Relaxed structures from a DFT study of the etch step *ReF2 + *F → ReF3(g) (the Re is an adatom, and takes F from the terrace) on Re(0001) with 1.0 F per nm² on its terrace

They can include metastable forms and reference structures, such as a clean host or a free molecule. Learned potentials proposed many of the starting structures, and made any amorphous part.

A slab (3 F and 65 Re atoms), relaxed in r2SCAN+rVV10 with the first 32 atoms held:
68
Lattice="11.006 0 0 -5.503 9.5315 0 0 0 22.5" pbc="T T F"
Re 0 1.589 6
Re 2.752 1.589 6
Re 5.503 1.589 6
Re 8.255 1.589 6
Re -1.376 3.971 6
Re 1.376 3.971 6
Re 4.127 3.971 6
Re 6.879 3.971 6
Re -2.752 6.354 6
Re 0 6.354 6
Re 2.752 6.354 6
Re 5.503 6.354 6
Re -4.127 8.737 6
Re -1.376 8.737 6
Re 1.376 8.737 6
Re 4.127 8.737 6
Re 1.376 0.794 8.226
Re 4.127 0.794 8.226
Re 6.879 0.794 8.226
Re 9.63 0.794 8.226
Re 0 3.177 8.226
Re 2.752 3.177 8.226
Re 5.503 3.177 8.226
Re 8.255 3.177 8.226
Re -1.376 5.56 8.226
Re 1.376 5.56 8.226
Re 4.127 5.56 8.226
Re 6.879 5.56 8.226
Re -2.752 7.943 8.226
Re 0 7.943 8.226
Re 2.752 7.943 8.226
Re 5.503 7.943 8.226
Re 2.75 1.582 10.483
Re 5.509 1.588 10.514
Re 8.261 1.59 10.522
Re -1.37 3.967 10.512
Re 4.125 3.979 10.532
Re 6.885 3.971 10.51
Re 2.758 6.349 10.525
Re -2.756 6.352 10.515
Re 0.002 6.36 10.469
Re 5.497 6.351 10.521
Re -4.131 8.739 10.521
Re -1.375 8.731 10.505
Re 1.372 8.741 10.51
Re 4.129 8.745 10.509
Re 0.001 1.589 10.552
Re 1.379 3.973 10.604
Re 1.434 0.766 12.625
Re 4.143 0.779 12.592
Re 6.89 0.794 12.598
Re 9.577 0.762 12.633
Re -0.028 3.235 12.642
Re 5.514 3.16 12.59
Re 8.231 3.197 12.598
Re -1.373 5.562 12.582
Re 4.138 5.568 12.645
Re 6.893 5.561 12.61
Re -2.754 7.946 12.598
Re 5.502 7.916 12.6
Re -0.005 7.965 12.611
Re 2.761 7.958 12.57
Re 1.314 5.626 12.744
Re 2.805 3.108 12.759
F -0.042 1.549 14.104
Re 2.232 4.476 14.618
F 3.825 5.383 15.146
F 0.949 3.726 15.732

A slab (3 F and 65 Re atoms), relaxed in r2SCAN+rVV10 with the first 32 atoms held:
68
Lattice="11.006 0 0 -5.503 9.5315 0 0 0 22.5" pbc="T T F"
Re 0 1.589 6
Re 2.752 1.589 6
Re 5.503 1.589 6
Re 8.255 1.589 6
Re -1.376 3.971 6
Re 1.376 3.971 6
Re 4.127 3.971 6
Re 6.879 3.971 6
Re -2.752 6.354 6
Re 0 6.354 6
Re 2.752 6.354 6
Re 5.503 6.354 6
Re -4.127 8.737 6
Re -1.376 8.737 6
Re 1.376 8.737 6
Re 4.127 8.737 6
Re 1.376 0.794 8.226
Re 4.127 0.794 8.226
Re 6.879 0.794 8.226
Re 9.63 0.794 8.226
Re 0 3.177 8.226
Re 2.752 3.177 8.226
Re 5.503 3.177 8.226
Re 8.255 3.177 8.226
Re -1.376 5.56 8.226
Re 1.376 5.56 8.226
Re 4.127 5.56 8.226
Re 6.879 5.56 8.226
Re -2.752 7.943 8.226
Re 0 7.943 8.226
Re 2.752 7.943 8.226
Re 5.503 7.943 8.226
Re -0.006 1.588 10.514
Re 2.753 1.582 10.483
Re 8.248 1.59 10.522
Re -1.382 3.971 10.51
Re 1.378 3.979 10.532
Re 6.873 3.967 10.512
Re 2.745 6.349 10.525
Re -2.747 6.352 10.514
Re 0.006 6.351 10.521
Re 5.501 6.36 10.469
Re -4.128 8.731 10.505
Re -1.372 8.739 10.521
Re 1.374 8.745 10.509
Re 4.131 8.741 10.51
Re 5.502 1.589 10.552
Re 4.124 3.973 10.603
Re 1.36 0.779 12.592
Re 4.069 0.766 12.625
Re 6.933 0.762 12.633
Re 9.619 0.794 12.598
Re -0.011 3.16 12.59
Re 5.531 3.235 12.642
Re 8.278 3.197 12.599
Re -1.391 5.561 12.61
Re 1.364 5.569 12.647
Re 6.876 5.562 12.582
Re -2.749 7.946 12.598
Re 0 7.917 12.6
Re 2.742 7.958 12.57
Re 5.508 7.965 12.611
Re 4.189 5.625 12.743
Re 2.698 3.108 12.759
F 5.545 1.549 14.104
Re 3.268 4.478 14.618
F 1.67 5.385 15.133
F 4.552 3.728 15.73

A slab (3 F and 65 Re atoms), relaxed in r2SCAN+rVV10 with the first 32 atoms held:
68
Lattice="11.006 0 0 -5.503 9.5315 0 0 0 22.5" pbc="T T F"
Re 0 1.589 6
Re 2.752 1.589 6
Re 5.503 1.589 6
Re 8.255 1.589 6
Re -1.376 3.971 6
Re 1.376 3.971 6
Re 4.127 3.971 6
Re 6.879 3.971 6
Re -2.752 6.354 6
Re 0 6.354 6
Re 2.752 6.354 6
Re 5.503 6.354 6
Re -4.127 8.737 6
Re -1.376 8.737 6
Re 1.376 8.737 6
Re 4.127 8.737 6
Re 1.376 0.794 8.226
Re 4.127 0.794 8.226
Re 6.879 0.794 8.226
Re 9.63 0.794 8.226
Re 0 3.177 8.226
Re 2.752 3.177 8.226
Re 5.503 3.177 8.226
Re 8.255 3.177 8.226
Re -1.376 5.56 8.226
Re 1.376 5.56 8.226
Re 4.127 5.56 8.226
Re 6.879 5.56 8.226
Re -2.752 7.943 8.226
Re 0 7.943 8.226
Re 2.752 7.943 8.226
Re 5.503 7.943 8.226
Re 0.007 1.588 10.511
Re 2.744 1.588 10.511
Re 5.507 1.586 10.525
Re 8.251 1.586 10.525
Re -1.376 3.97 10.487
Re 4.128 3.971 10.488
Re 6.879 3.975 10.507
Re 0.006 6.347 10.492
Re 2.745 6.347 10.493
Re -2.754 6.36 10.524
Re 5.505 6.36 10.524
Re -1.378 8.735 10.509
Re 1.376 8.738 10.515
Re 4.129 8.735 10.51
Re 1.375 3.977 10.61
Re -4.128 8.734 10.556
Re 4.161 0.803 12.594
Re 6.878 0.775 12.617
Re 9.596 0.803 12.595
Re 1.375 0.875 12.6
Re 5.513 3.177 12.613
Re 8.245 3.177 12.614
Re 6.879 5.523 12.609
Re -1.39 5.55 12.564
Re 1.376 5.615 12.639
Re 4.141 5.551 12.565
Re -2.694 7.92 12.643
Re -0.018 7.948 12.574
Re 2.769 7.948 12.575
Re 5.446 7.92 12.644
Re -0.06 3.155 12.779
Re 2.813 3.155 12.779
F -4.127 8.75 14.096
Re 1.377 3.52 14.643
F 1.377 5.409 14.989
F 1.376 2.111 15.859

A molecule (3 F and 1 Re atoms, net moment 2 μB), relaxed in r2SCAN+rVV10:
4
pbc="F F F"
Re -0.001 0 0
F -0.644 -1.086 1.302
F 0.652 1.638 0.425
F -0.007 -0.553 -1.727

A slab (3 F and 65 Re atoms), relaxed in r2SCAN+rVV10 with the first 32 atoms held:
68
Lattice="11.006 0 0 -5.503 9.5315 0 0 0 22.5" pbc="T T F"
Re 0 1.589 6
Re 2.752 1.589 6
Re 5.503 1.589 6
Re 8.255 1.589 6
Re -1.376 3.971 6
Re 1.376 3.971 6
Re 4.127 3.971 6
Re 6.879 3.971 6
Re -2.752 6.354 6
Re 0 6.354 6
Re 2.752 6.354 6
Re 5.503 6.354 6
Re -4.127 8.737 6
Re -1.376 8.737 6
Re 1.376 8.737 6
Re 4.127 8.737 6
Re 1.376 0.794 8.226
Re 4.127 0.794 8.226
Re 6.879 0.794 8.226
Re 9.63 0.794 8.226
Re 0 3.177 8.226
Re 2.752 3.177 8.226
Re 5.503 3.177 8.226
Re 8.255 3.177 8.226
Re -1.376 5.56 8.226
Re 1.376 5.56 8.226
Re 4.127 5.56 8.226
Re 6.879 5.56 8.226
Re -2.752 7.943 8.226
Re 0 7.943 8.226
Re 2.752 7.943 8.226
Re 5.503 7.943 8.226
Re 0.008 1.584 10.506
Re 2.756 1.583 10.511
Re 5.5 1.592 10.508
Re 8.254 1.592 10.52
Re -1.379 3.971 10.52
Re 1.382 3.96 10.451
Re 4.128 3.984 10.515
Re 6.878 3.972 10.52
Re 5.492 6.348 10.515
Re -2.756 6.356 10.508
Re 0 6.373 10.528
Re -4.121 8.736 10.51
Re -1.366 8.732 10.53
Re 1.36 8.728 10.529
Re 4.14 8.738 10.451
Re 2.757 6.351 10.588
Re 1.394 0.784 12.612
Re 4.135 0.794 12.605
Re 6.867 0.82 12.591
Re 9.645 0.833 12.604
Re -0.026 3.146 12.604
Re 2.743 3.16 12.582
Re 5.493 3.181 12.595
Re 8.238 3.187 12.616
Re -1.404 5.557 12.591
Re 6.87 5.567 12.595
Re -2.748 7.936 12.605
Re 5.514 7.959 12.582
Re 1.297 5.425 12.697
Re 4.105 5.573 12.677
Re 0.006 7.939 12.705
Re 2.829 8.079 12.698
Re 2.049 6.76 14.557
F 3.76 5.772 14.832
F 0.345 7.743 14.87
F 2.087 6.738 16.446

A slab (3 F and 65 Re atoms), relaxed in r2SCAN+rVV10 with the first 32 atoms held:
68
Lattice="11.006 0 0 -5.503 9.5315 0 0 0 22.5" pbc="T T F"
Re 0 1.589 6
Re 2.752 1.589 6
Re 5.503 1.589 6
Re 8.255 1.589 6
Re -1.376 3.971 6
Re 1.376 3.971 6
Re 4.127 3.971 6
Re 6.879 3.971 6
Re -2.752 6.354 6
Re 0 6.354 6
Re 2.752 6.354 6
Re 5.503 6.354 6
Re -4.127 8.737 6
Re -1.376 8.737 6
Re 1.376 8.737 6
Re 4.127 8.737 6
Re 1.376 0.794 8.226
Re 4.127 0.794 8.226
Re 6.879 0.794 8.226
Re 9.63 0.794 8.226
Re 0 3.177 8.226
Re 2.752 3.177 8.226
Re 5.503 3.177 8.226
Re 8.255 3.177 8.226
Re -1.376 5.56 8.226
Re 1.376 5.56 8.226
Re 4.127 5.56 8.226
Re 6.879 5.56 8.226
Re -2.752 7.943 8.226
Re 0 7.943 8.226
Re 2.752 7.943 8.226
Re 5.503 7.943 8.226
Re 0.008 1.584 10.506
Re 2.756 1.583 10.511
Re 5.5 1.591 10.508
Re 8.254 1.592 10.52
Re -1.379 3.971 10.52
Re 1.382 3.96 10.452
Re 4.128 3.984 10.515
Re 6.878 3.972 10.52
Re 5.492 6.348 10.515
Re -2.756 6.356 10.508
Re 0 6.373 10.528
Re -4.12 8.736 10.51
Re -1.366 8.732 10.53
Re 1.36 8.728 10.528
Re 4.141 8.738 10.452
Re 2.757 6.351 10.587
Re 1.394 0.784 12.612
Re 4.135 0.795 12.605
Re 6.868 0.82 12.591
Re 9.645 0.832 12.605
Re -0.026 3.146 12.604
Re 2.743 3.159 12.582
Re 5.493 3.181 12.595
Re 8.238 3.187 12.616
Re -1.404 5.557 12.591
Re 6.87 5.567 12.595
Re -2.748 7.936 12.605
Re 5.514 7.959 12.582
Re 1.297 5.426 12.697
Re 4.105 5.573 12.677
Re 0.006 7.939 12.705
Re 2.829 8.078 12.697
Re 2.046 6.762 14.557
F 3.759 5.774 14.831
F 0.344 7.744 14.872
F 2.088 6.738 16.445
